Relaxed structures from a DFT study of benzotriazole adsorbed on fluorinated α-Al2O3(0001), with 15.3 bridging F per nm²

They can include metastable forms and reference structures, such as a clean host or a free molecule. Learned potentials proposed many of the starting structures, and made any amorphous part.

A slab (Al42C6F42H5N3O42), relaxed in r2SCAN+rVV10 with the first 28 atoms held:
140
Lattice="12.5758 0 0 -6.2879 10.891 0 0 0 27" pbc="T T F"
F 10.91 0.639 5
F 1.387 1.123 5.001
F 3.873 1.349 5.001
F 6.419 2.195 5.001
F 9.472 2.679 5
F -0.618 2.905 5
F 1.928 3.751 5
F 4.981 4.235 5
F 7.466 4.461 5
F -2.563 5.307 5
F 0.489 5.791 5
F 2.975 6.017 5
F 5.521 6.863 5
F -4.002 7.347 5
F -1.516 7.573 5
F 1.03 8.419 5.001
F 4.082 8.903 5
F 6.568 9.129 5
F -3.462 9.975 5
F -0.409 10.459 5
F 2.077 10.684 5
Al 5.391 1.038 5.824
Al 0.899 2.593 5.824
Al 8.984 4.149 5.824
Al 4.492 5.705 5.824
Al 0.001 7.261 5.824
Al -4.49 8.817 5.824
Al 3.594 10.373 5.824
Al 2.696 0.519 6.153
Al 10.78 2.074 6.152
Al 6.288 3.631 6.153
Al 1.798 5.186 6.152
Al -2.694 6.742 6.152
Al 5.391 8.298 6.152
Al 0.899 9.854 6.153
O 4.281 0.076 7.065
O 6.779 0.556 7.066
O 9.605 0.924 7.066
O -0.213 1.633 7.065
O 2.287 2.113 7.066
O 5.114 2.48 7.066
O 7.874 3.188 7.066
O 10.371 3.668 7.066
O 0.622 4.036 7.065
O 3.382 4.744 7.066
O 5.88 5.224 7.066
O 8.707 5.591 7.066
O -1.11 6.3 7.066
O 1.388 6.779 7.066
O 4.215 7.148 7.065
O 6.975 7.855 7.065
O -3.102 8.334 7.065
O -0.276 8.703 7.066
O 2.483 9.412 7.066
O 4.981 9.892 7.066
O -4.768 10.258 7.065
Al 0.002 0.001 7.88
Al 8.085 1.556 7.882
Al 3.595 3.112 7.887
Al -0.897 4.668 7.877
Al 7.186 6.223 7.881
Al 2.696 7.779 7.88
Al -1.796 9.335 7.88
Al 5.392 1.038 8.426
Al 0.901 2.593 8.424
Al 8.982 4.15 8.426
Al 4.492 5.703 8.426
Al 0.001 7.261 8.426
Al -4.492 8.816 8.424
Al 3.594 10.372 8.425
O 8.364 0.113 9.243
O 11.188 0.483 9.243
O 1.109 0.959 9.234
O 3.871 1.67 9.238
O 6.7 2.038 9.242
O 9.199 2.518 9.243
O -0.621 3.225 9.242
O 2.204 3.595 9.242
O 4.704 4.074 9.244
O 7.463 4.781 9.243
O -2.287 5.15 9.243
O 0.215 5.628 9.244
O 2.971 6.337 9.241
O 5.798 6.706 9.242
O 8.298 7.185 9.243
O -1.518 7.891 9.244
O 1.307 8.262 9.243
O 3.806 8.74 9.241
O 6.563 9.445 9.239
O -3.181 9.815 9.235
O -0.682 10.296 9.24
Al 2.697 0.517 10.15
Al 10.781 2.074 10.157
Al 6.286 3.629 10.167
Al 1.8 5.185 10.162
Al -2.695 6.745 10.163
Al 5.389 8.297 10.16
Al 0.899 9.855 10.164
Al 8.085 1.557 10.478
Al 3.594 3.11 10.49
Al -0.899 4.67 10.469
Al 7.185 6.223 10.476
Al 2.694 7.778 10.475
Al -1.796 9.338 10.476
Al -6.284 10.887 10.476
F 7.06 0.4 11.312
F 9.604 1.246 11.313
F -0.479 1.472 11.309
F 2.541 1.952 11.286
F 5.112 2.794 11.307
F 7.604 3.027 11.31
F -1.918 3.512 11.316
F 0.61 4.355 11.321
F 3.103 4.584 11.307
F 6.159 5.07 11.312
F 8.701 5.914 11.314
F -1.385 6.133 11.314
F 1.663 6.624 11.31
F 4.209 7.467 11.312
F 6.698 7.692 11.312
F -2.822 8.182 11.313
F -0.282 9.023 11.313
F 2.21 9.246 11.312
F 5.252 9.737 11.305
F -4.763 10.563 11.286
F -2.278 10.812 11.298
H 0.74 3.119 13.931
N 1.438 2.403 14.046
C 0.208 0.183 14.143
H 11.761 0.533 14.09
C 1.297 1.056 14.128
N 2.748 2.757 14.056
C 2.626 0.601 14.197
N 3.465 1.689 14.15
H 5.987 9.006 14.218
C 6.796 9.726 14.216
H -4.278 8.19 14.326
C -4.452 9.258 14.278
H -2.355 9.776 14.322
C -3.379 10.126 14.274

A slab (Al42C6F42H5N3O42), relaxed in r2SCAN+rVV10 with the first 28 atoms held:
140
Lattice="12.5758 0 0 -6.2879 10.891 0 0 0 27" pbc="T T F"
F 10.91 0.639 5
F 1.387 1.123 5.001
F 3.873 1.349 5.001
F 6.419 2.195 5.001
F 9.472 2.679 5
F -0.618 2.905 5
F 1.928 3.751 5
F 4.981 4.235 5
F 7.466 4.461 5
F -2.563 5.307 5
F 0.489 5.791 5
F 2.975 6.017 5
F 5.521 6.863 5
F -4.002 7.347 5
F -1.516 7.573 5
F 1.03 8.419 5.001
F 4.082 8.903 5
F 6.568 9.129 5
F -3.462 9.975 5
F -0.409 10.459 5
F 2.077 10.684 5
Al 5.391 1.038 5.824
Al 0.899 2.593 5.824
Al 8.984 4.149 5.824
Al 4.492 5.705 5.824
Al 0.001 7.261 5.824
Al -4.49 8.817 5.824
Al 3.594 10.373 5.824
Al 2.696 0.518 6.153
Al 10.78 2.074 6.152
Al 6.289 3.631 6.152
Al 1.797 5.187 6.152
Al -2.694 6.742 6.152
Al 5.39 8.298 6.152
Al 0.9 9.854 6.153
O 4.28 0.076 7.067
O 6.778 0.556 7.066
O 9.605 0.925 7.066
O -0.211 1.632 7.066
O 2.287 2.112 7.066
O 5.113 2.48 7.066
O 7.873 3.188 7.066
O 10.371 3.667 7.066
O 0.622 4.035 7.066
O 3.381 4.743 7.065
O 5.88 5.222 7.065
O 8.706 5.591 7.065
O -1.11 6.3 7.065
O 1.389 6.78 7.066
O 4.214 7.147 7.066
O 6.976 7.856 7.064
O -3.102 8.336 7.066
O -0.276 8.703 7.066
O 2.483 9.412 7.066
O 4.981 9.892 7.065
O -4.766 10.26 7.065
Al 0.001 -0.001 7.88
Al 8.086 1.556 7.882
Al 3.594 3.112 7.877
Al -0.898 4.668 7.88
Al 7.186 6.224 7.88
Al 2.695 7.78 7.886
Al -1.795 9.335 7.881
Al 5.391 1.035 8.426
Al 0.898 2.593 8.426
Al 8.983 4.149 8.425
Al 4.491 5.706 8.424
Al 0.002 7.261 8.426
Al -4.489 8.816 8.424
Al 3.592 10.373 8.426
O 8.36 0.115 9.242
O 11.188 0.484 9.24
O 1.113 0.962 9.244
O 3.87 1.667 9.243
O 6.695 2.039 9.243
O 9.196 2.518 9.243
O -0.621 3.223 9.243
O 2.206 3.595 9.244
O 4.704 4.072 9.241
O 7.463 4.78 9.243
O -2.285 5.149 9.241
O 0.214 5.627 9.241
O 2.972 6.334 9.242
O 5.803 6.704 9.234
O 8.302 7.183 9.239
O -1.519 7.891 9.242
O 1.307 8.26 9.244
O 3.806 8.74 9.238
O 6.566 9.451 9.235
O -3.184 9.816 9.243
O -0.684 10.296 9.243
Al 2.694 0.516 10.163
Al 10.779 2.074 10.164
Al 6.289 3.631 10.156
Al 1.797 5.189 10.16
Al -2.693 6.741 10.161
Al 5.391 8.3 10.151
Al 0.901 9.852 10.168
Al 8.085 1.555 10.478
Al 3.593 3.109 10.469
Al -0.896 4.667 10.475
Al 7.188 6.227 10.477
Al 2.696 7.781 10.49
Al -1.795 9.333 10.477
Al 6.286 10.889 10.476
F 7.052 0.404 11.31
F 9.599 1.246 11.312
F -0.485 1.467 11.313
F 2.568 1.957 11.314
F 5.105 2.805 11.316
F 7.595 3.026 11.313
F -1.925 3.514 11.313
F 0.619 4.352 11.31
F 3.11 4.574 11.322
F 6.15 5.071 11.306
F 8.703 5.903 11.306
F -1.384 6.134 11.312
F 1.667 6.617 11.308
F 4.226 7.447 11.286
F 6.708 7.705 11.289
F -2.824 8.177 11.313
F -0.282 9.021 11.312
F 2.212 9.254 11.306
F 5.252 9.735 11.299
F -4.775 10.579 11.313
F -2.285 10.801 11.314
H 3.889 5.428 13.93
N 4.229 6.368 14.047
N 3.342 7.396 14.038
H 6.892 5.151 14.126
C 5.503 6.827 14.137
N 3.992 8.506 14.131
C 6.762 6.226 14.17
C 7.845 7.082 14.249
C 5.335 8.223 14.194
H -3.731 6.665 14.267
C -4.886 8.482 14.299
C 6.442 9.071 14.277
H 6.313 10.145 14.316
H -4 9.102 14.352

A slab (Al42C6F42H5N3O42), relaxed in r2SCAN+rVV10 with the first 28 atoms held:
140
Lattice="12.5758 0 0 -6.2879 10.891 0 0 0 27" pbc="T T F"
F 10.91 0.639 5
F 1.387 1.123 5.001
F 3.873 1.349 5.001
F 6.419 2.195 5.001
F 9.472 2.679 5
F -0.618 2.905 5
F 1.928 3.751 5
F 4.981 4.235 5
F 7.466 4.461 5
F -2.563 5.307 5
F 0.489 5.791 5
F 2.975 6.017 5
F 5.521 6.863 5
F -4.002 7.347 5
F -1.516 7.573 5
F 1.03 8.419 5.001
F 4.082 8.903 5
F 6.568 9.129 5
F -3.462 9.975 5
F -0.409 10.459 5
F 2.077 10.684 5
Al 5.391 1.038 5.824
Al 0.899 2.593 5.824
Al 8.984 4.149 5.824
Al 4.492 5.705 5.824
Al 0.001 7.261 5.824
Al -4.49 8.817 5.824
Al 3.594 10.373 5.824
Al 2.696 0.518 6.153
Al 10.78 2.074 6.152
Al 6.289 3.631 6.152
Al 1.797 5.187 6.152
Al -2.694 6.742 6.152
Al 5.39 8.298 6.152
Al 0.9 9.854 6.153
O 4.28 0.076 7.067
O 6.778 0.557 7.066
O 9.605 0.925 7.066
O -0.211 1.632 7.066
O 2.287 2.112 7.066
O 5.113 2.48 7.066
O 7.873 3.188 7.066
O 10.371 3.668 7.066
O 0.622 4.035 7.066
O 3.381 4.743 7.065
O 5.88 5.223 7.065
O 8.706 5.591 7.065
O -1.11 6.3 7.065
O 1.389 6.78 7.066
O 4.214 7.147 7.066
O 6.975 7.856 7.064
O -3.102 8.336 7.065
O -0.276 8.704 7.066
O 2.483 9.412 7.066
O 4.981 9.892 7.065
O -4.767 10.26 7.066
Al 0.001 0 7.881
Al 8.086 1.556 7.881
Al 3.594 3.112 7.877
Al -0.897 4.668 7.881
Al 7.186 6.224 7.88
Al 2.695 7.78 7.887
Al -1.795 9.335 7.881
Al 5.39 1.035 8.426
Al 0.898 2.593 8.426
Al 8.984 4.15 8.425
Al 4.491 5.707 8.424
Al 0.003 7.261 8.426
Al -4.49 8.817 8.425
Al 3.592 10.373 8.426
O 8.36 0.115 9.242
O 11.188 0.484 9.241
O 1.113 0.963 9.244
O 3.87 1.667 9.244
O 6.695 2.039 9.243
O 9.195 2.518 9.243
O -0.622 3.223 9.242
O 2.206 3.595 9.243
O 4.705 4.072 9.241
O 7.463 4.78 9.243
O -2.285 5.149 9.241
O 0.213 5.627 9.24
O 2.972 6.334 9.242
O 5.802 6.704 9.234
O 8.302 7.184 9.239
O -1.519 7.892 9.242
O 1.308 8.261 9.243
O 3.806 8.74 9.239
O 6.565 9.452 9.236
O -3.184 9.817 9.243
O -0.684 10.296 9.243
Al 2.694 0.516 10.164
Al 10.779 2.074 10.163
Al 6.289 3.632 10.155
Al 1.796 5.189 10.164
Al -2.692 6.742 10.16
Al 5.39 8.3 10.152
Al 0.901 9.852 10.167
Al 8.084 1.555 10.477
Al 3.591 3.11 10.468
Al -0.896 4.667 10.476
Al 7.189 6.229 10.476
Al 2.696 7.779 10.491
Al -1.795 9.334 10.477
Al 6.286 10.889 10.477
F 7.053 0.404 11.311
F 9.598 1.246 11.312
F -0.487 1.467 11.314
F 2.568 1.957 11.314
F 5.104 2.808 11.318
F 7.594 3.025 11.314
F -1.926 3.514 11.312
F 0.618 4.349 11.309
F 3.111 4.574 11.319
F 6.154 5.071 11.308
F 8.704 5.904 11.306
F -1.384 6.135 11.311
F 1.66 6.62 11.304
F 4.226 7.448 11.287
F 6.708 7.708 11.288
F -2.824 8.178 11.312
F -0.282 9.022 11.312
F 2.213 9.253 11.307
F 5.251 9.736 11.301
F -4.775 10.579 11.314
F -2.284 10.801 11.314
H 4.345 4.969 13.817
H 7.341 5.277 14.016
N 4.493 5.951 13.981
N 3.421 6.781 14.025
C 7.004 6.301 14.113
C 5.652 6.646 14.103
H -3.614 7.134 14.241
C 7.899 7.348 14.24
N 3.839 7.992 14.18
C 5.214 7.976 14.231
C 7.473 8.686 14.358
C 6.133 9.02 14.361
H -4.355 9.465 14.446
H 5.796 10.045 14.453

A slab (Al42C6F42H5N3O42), relaxed in r2SCAN+rVV10 with the first 28 atoms held:
140
Lattice="12.5758 0 0 -6.2879 10.891 0 0 0 27" pbc="T T F"
F 10.91 0.639 5
F 1.387 1.123 5.001
F 3.873 1.349 5.001
F 6.419 2.195 5.001
F 9.472 2.679 5
F -0.618 2.905 5
F 1.928 3.751 5
F 4.981 4.235 5
F 7.466 4.461 5
F -2.563 5.307 5
F 0.489 5.791 5
F 2.975 6.017 5
F 5.521 6.863 5
F -4.002 7.347 5
F -1.516 7.573 5
F 1.03 8.419 5.001
F 4.082 8.903 5
F 6.568 9.129 5
F -3.462 9.975 5
F -0.409 10.459 5
F 2.077 10.684 5
Al 5.391 1.038 5.824
Al 0.899 2.593 5.824
Al 8.984 4.149 5.824
Al 4.492 5.705 5.824
Al 0.001 7.261 5.824
Al -4.49 8.817 5.824
Al 3.594 10.373 5.824
Al 2.696 0.519 6.153
Al 10.78 2.075 6.152
Al 6.288 3.63 6.153
Al 1.798 5.186 6.152
Al -2.693 6.742 6.152
Al 5.39 8.299 6.151
Al 0.899 9.854 6.152
O 4.28 0.076 7.066
O 6.779 0.556 7.065
O 9.605 0.924 7.066
O -0.212 1.631 7.066
O 2.287 2.111 7.066
O 5.113 2.48 7.066
O 7.873 3.188 7.066
O 10.371 3.668 7.066
O 0.622 4.035 7.064
O 3.382 4.743 7.065
O 5.881 5.224 7.065
O 8.707 5.592 7.066
O -1.111 6.3 7.065
O 1.388 6.78 7.064
O 4.217 7.148 7.064
O 6.975 7.856 7.065
O -3.103 8.335 7.066
O -0.277 8.704 7.066
O 2.484 9.412 7.066
O 4.982 9.891 7.066
O -4.767 10.258 7.066
Al 0.001 0 7.881
Al 8.085 1.556 7.88
Al 3.593 3.111 7.886
Al -0.897 4.668 7.88
Al 7.187 6.224 7.876
Al 2.696 7.778 7.88
Al -1.796 9.336 7.881
Al 5.39 1.038 8.426
Al 0.9 2.591 8.426
Al 8.985 4.149 8.426
Al 4.492 5.704 8.424
Al 0.001 7.262 8.424
Al -4.489 8.818 8.425
Al 3.594 10.372 8.425
O 8.362 0.114 9.241
O 11.188 0.48 9.243
O 1.112 0.959 9.241
O 3.872 1.669 9.243
O 6.699 2.038 9.24
O 9.198 2.517 9.242
O -0.622 3.223 9.24
O 2.207 3.592 9.237
O 4.708 4.074 9.241
O 7.463 4.78 9.243
O -2.286 5.15 9.243
O 0.211 5.628 9.235
O 2.972 6.34 9.233
O 5.801 6.705 9.24
O 8.3 7.185 9.243
O -1.518 7.892 9.243
O 1.307 8.265 9.239
O 3.808 8.741 9.242
O 6.566 9.445 9.242
O -3.183 9.817 9.243
O -0.683 10.297 9.242
Al 1.796 5.186 10.15
Al 2.696 0.521 10.167
Al 10.782 2.074 10.163
Al 6.287 3.628 10.16
Al -2.69 6.742 10.163
Al 5.39 8.298 10.155
Al 0.9 9.855 10.161
Al 0.002 0 10.477
Al 8.086 1.557 10.475
Al 3.593 3.111 10.489
Al -0.894 4.666 10.476
Al 7.191 6.224 10.468
Al 2.692 7.778 10.476
Al -1.794 9.337 10.477
F 7.059 0.402 11.311
F 9.599 1.243 11.312
F -0.487 1.466 11.311
F 2.559 1.956 11.306
F 5.117 2.8 11.305
F 7.602 3.028 11.309
F -1.924 3.513 11.313
F 0.623 4.347 11.298
F 3.117 4.603 11.284
F 6.163 5.074 11.321
F 8.701 5.913 11.314
F -1.382 6.133 11.313
F 1.652 6.623 11.287
F 4.213 7.457 11.305
F 6.698 7.685 11.315
F -2.82 8.179 11.314
F -0.279 9.024 11.313
F 2.215 9.253 11.306
F 5.261 9.731 11.313
F -4.772 10.572 11.31
F -2.28 10.803 11.312
H 5.1 5.438 13.891
N 3.732 3.924 14.024
N 4.125 5.223 14.021
N 2.447 3.88 14.132
C 3.057 6.054 14.119
C 2.893 7.44 14.148
H 3.732 8.123 14.093
C 1.968 5.167 14.192
C 1.592 7.898 14.239
H -0.177 4.966 14.337
C 0.661 5.649 14.286
C 0.492 7.019 14.303
H 1.409 8.966 14.253
H -0.506 7.436 14.364
